Relaxed surfaces of SbBi5O20N4 (P2)

Miller indices refer to the conventional cell with roughly a = 5.6 Å, b = 5.6 Å, c = 12.3 Å, beta = 101.0°. A slab's termination, or an adsorbate's site, needn't be the most stable one. Unless it was free, the lattice is the bulk crystal's, which may come from another functional.

A (001) slab (5 Bi, 4 N, 20 O and 1 Sb atoms), relaxed in r2SCAN+rVV10:
30
Lattice="5.6122 0 0 0 5.6905 0 0 0 26.3801" pbc="T T F"
O 0.315 2.989 7.327
O 2.859 5.509 7.3
N 0.324 2.916 8.517
N 3.004 5.596 8.48
O 5.171 2.054 9.134
O 2.3 0.779 9.173
O 3.814 4.892 9.151
O 1.059 3.657 9.255
Bi 3.165 2.705 10.629
Bi 0.385 0.201 10.657
O 1.395 1.872 11.533
O 4.215 1.066 12.001
O 4.32 4.024 12.032
O 1.812 4.866 11.983
Bi 0.542 3.123 13.19
Sb 3.349 5.384 13.19
O 2.377 4.024 14.348
O 2.482 1.066 14.379
O 4.885 4.866 14.397
O 5.303 1.872 14.847
Bi 0.7 0.201 15.723
Bi 3.532 2.705 15.751
O 0.026 3.657 17.125
O 4.397 0.779 17.207
O 1.526 2.054 17.246
O 2.883 4.892 17.229
N 0.761 2.916 17.863
N 3.693 5.596 17.9
O 0.769 2.989 19.053
O 3.838 5.509 19.08

A (001) slab (10 Bi, 8 N, 40 O and 2 Sb atoms), relaxed in r2SCAN+rVV10 with the first 32 atoms held:
60
Lattice="5.6122 0 0 0 5.6905 0 0 0 38.4853" pbc="T T F"
Bi 0.542 2.972 13.19
Sb 3.349 5.372 13.19
O 2.396 1.06 14.315
O 2.28 4.045 14.373
O 4.791 4.712 14.536
O 5.264 1.779 14.85
Bi 0.76 0.145 15.732
Bi 3.627 2.871 15.796
O 1.572 2.067 17.208
O 0.035 3.663 17.209
O 2.892 4.907 17.243
O 4.399 0.826 17.272
N 3.635 0.008 17.941
N 0.795 2.869 17.89
O 0.807 2.866 19.096
O 3.619 0.008 19.15
O 0.815 0.008 19.335
O 3.627 2.866 19.39
N 0.798 0.008 20.544
N 3.639 2.869 20.596
O 0.035 0.826 21.213
O 1.541 4.907 21.242
O 2.861 2.067 21.277
O 4.398 3.663 21.277
Bi 0.806 2.871 22.689
Bi 3.674 0.145 22.753
O 4.782 1.779 23.635
O 5.255 4.712 23.949
O 2.153 4.045 24.112
O 2.037 1.06 24.17
Bi 3.891 2.972 25.295
Sb 1.085 5.372 25.295
O 3.11 0.04 7.255
O 0.241 2.915 7.331
N 3.036 0.069 8.447
N 0.281 2.928 8.521
O 2.245 0.878 9.064
O 5.137 2.145 9.232
O 1.052 3.724 9.175
O 3.761 4.998 9.195
Bi 3.034 2.99 10.571
Bi 0.34 0.222 10.681
O 1.46 1.828 11.525
O 1.908 4.77 11.844
O 4.356 1.012 12.123
O 4.352 3.997 12.054
O 0.078 1.012 26.362
O 0.082 3.997 26.431
O 2.525 4.77 26.641
O 2.973 1.828 26.96
Bi 4.093 0.222 27.804
Bi 1.399 2.99 27.915
O 4.908 2.145 29.253
O 3.382 3.724 29.31
O 0.673 4.998 29.29
O 2.188 0.878 29.421
N 1.397 0.069 30.039
N 4.153 2.928 29.964
O 1.323 0.04 31.23
O 4.193 2.915 31.154
